Relaxed point defects in Rb2SnAs2 (Ibam)

Each is one defect in a periodic cell, named by the atoms that it adds and removes. Nearby atoms may have rearranged, and its site needn't be the most stable one. Unless it was free, the lattice is the bulk crystal's, which may come from another functional.

One interstitial H atom (As20HRb20Sn10, charge +1), loosely relaxed in r2SCAN+rVV10:
51
Lattice="3.7105 -7.0079 10.3564 3.7105 7.0079 10.3564 -11.1316 -7.0079 3.4521" pbc="T T T"
Sn -0.039 -0.065 1.775
Rb -6.14 -4.871 3.426
Rb -2.557 -2.06 3.518
Sn 0.029 0.02 5.174
As -9.732 -8.445 6.884
As -5.056 -5.535 6.897
Rb -1.2 -4.976 6.888
Rb -4.875 -2.033 6.909
As -1.32 -1.474 6.856
As 1.372 1.459 6.909
Rb -8.549 -4.938 6.988
Sn -3.724 -7.011 8.623
Sn 0.019 -0.032 8.614
As -2.39 -5.525 10.339
Rb 1.038 -5.043 10.34
Rb -2.528 -2.044 10.337
As -6.053 -1.471 10.347
As -1.332 1.444 10.321
Rb -8.57 -9.049 10.355
As -5.041 -8.48 10.376
Rb -6.234 -4.981 10.369
As 1.34 -1.51 10.352
Rb 2.512 2.022 10.362
As 2.374 5.523 10.356
Sn -3.69 -6.995 12.082
Sn -0.015 -0.018 12.065
As -6.013 -12.597 13.795
H -7.177 -11.573 13.759
Rb -6.224 -8.918 13.811
As -2.33 -8.42 13.824
As -5.066 -5.549 13.81
As 2.396 -5.52 13.775
Rb -1.168 -4.92 13.823
Rb -4.91 -2.135 13.802
Rb 2.518 -2.018 13.791
As -1.429 -1.416 13.794
As 1.341 1.449 13.786
Rb 4.867 2.053 13.798
Sn -3.693 -6.973 15.543
Sn -0.02 0 15.52
Rb 4.82 -2.061 17.165
Rb -2.515 -2.033 17.243
As 1.322 -1.471 17.244
As -5.065 -8.44 17.258
As -2.353 -5.519 17.281
Rb 1.193 -4.975 17.262
As 6.083 1.465 17.291
Sn -3.705 -6.995 18.978
Rb -1.14 -4.962 20.623
Rb 2.517 -2.056 20.697
Sn -3.758 -7.096 22.372

One interstitial H atom (As20HRb20Sn10, atomic moments summing to 0.5 μB), loosely relaxed in r2SCAN+rVV10:
51
Lattice="3.7105 -7.0079 10.3564 3.7105 7.0079 10.3564 -11.1316 -7.0079 3.4521" pbc="T T T"
Sn -0.03 -0.069 1.755
Rb -6.147 -4.862 3.436
Rb -2.538 -2.069 3.503
Sn 0.024 -0.003 5.173
As -9.732 -8.484 6.927
As -5.055 -5.53 6.888
Rb -1.182 -4.976 6.879
Rb -4.888 -2.023 6.903
As -1.34 -1.477 6.879
As 1.383 1.438 6.91
Rb -8.591 -4.948 6.954
Sn -3.72 -6.997 8.619
Sn 0.02 -0.038 8.618
As -2.371 -5.52 10.333
Rb 1.09 -5.07 10.347
Rb -2.54 -2.039 10.328
As -6.032 -1.478 10.301
As -1.346 1.437 10.325
Rb -8.574 -9.072 10.36
As -5.034 -8.468 10.367
Rb -6.241 -4.967 10.358
As 1.34 -1.517 10.365
Rb 2.51 2.025 10.355
As 2.307 5.476 10.355
Sn -3.682 -6.984 12.076
Sn -0.023 -0.023 12.067
H -7.138 -11.516 13.732
As -5.927 -12.483 13.792
Rb -6.211 -8.915 13.813
As -2.318 -8.404 13.819
As 2.35 -5.551 13.822
As -5.056 -5.528 13.797
Rb -1.165 -4.922 13.832
Rb -4.958 -2.085 13.804
Rb 2.525 -2.049 13.792
As -1.446 -1.417 13.798
As 1.34 1.434 13.79
Rb 4.869 2.05 13.798
Sn -3.695 -6.965 15.543
Sn -0.023 -0.009 15.52
As -5.074 -8.439 17.247
Rb 4.852 -2.072 17.199
As 1.324 -1.47 17.247
As -2.35 -5.516 17.277
Rb 1.199 -4.984 17.264
Rb -2.532 -2.029 17.257
As 6.059 1.458 17.267
Sn -3.714 -6.995 18.984
Rb -1.173 -4.963 20.641
Rb 2.521 -2.058 20.689
Sn -3.74 -7.097 22.399

One interstitial H atom (As20HRb20Sn10, charge -1), loosely relaxed in r2SCAN+rVV10:
51
Lattice="3.7105 -7.0079 10.3564 3.7105 7.0079 10.3564 -11.1316 -7.0079 3.4521" pbc="T T T"
Sn 0.042 -0.011 1.813
Rb -6.125 -4.842 3.374
Rb -2.512 -2.076 3.48
As 1.295 -1.682 3.654
Sn -0.027 -0.05 5.206
Rb -8.652 -5.069 6.804
As -5.09 -5.509 6.882
Rb -1.183 -4.956 6.88
Rb -4.881 -2.001 6.896
As 1.388 1.404 6.918
As -1.383 -1.474 6.994
Sn -3.73 -6.955 8.615
Sn 0.036 -0.03 8.652
As -5.044 -8.43 10.344
As -2.353 -5.491 10.323
As -6.019 -1.44 10.311
As 2.346 5.498 10.297
Rb -8.606 -9.147 10.414
Rb -6.266 -4.946 10.354
Rb -2.54 -2.003 10.381
As 1.353 -1.515 10.406
As -1.297 1.479 10.363
Rb 2.513 2.05 10.373
Rb 1.18 -5.083 10.46
Sn -3.677 -6.958 12.054
Sn -0.004 -0.017 12.094
As -5.771 -12.31 13.235
Rb -6.22 -8.897 13.739
As -2.303 -8.388 13.777
As -5.038 -5.501 13.788
Rb 2.506 -2.109 13.843
As -1.459 -1.397 13.81
As 1.358 1.422 13.824
Rb 4.865 1.949 13.804
H -6.956 -11.557 13.874
Rb -1.216 -4.891 13.856
As 2.159 -5.622 13.985
Rb -5.015 -1.982 13.951
Sn -3.704 -6.994 15.511
Sn -0.044 -0.001 15.535
As -5.04 -8.522 17.202
As -2.39 -5.532 17.24
Rb 4.872 -2.107 17.229
As 5.977 1.361 17.235
Rb 1.211 -4.987 17.308
Rb -2.593 -2.006 17.305
As 1.301 -1.458 17.265
Sn -3.732 -7.034 18.966
Rb -1.112 -4.904 20.364
Rb 2.557 -1.994 20.669
Sn -3.717 -7.045 22.395
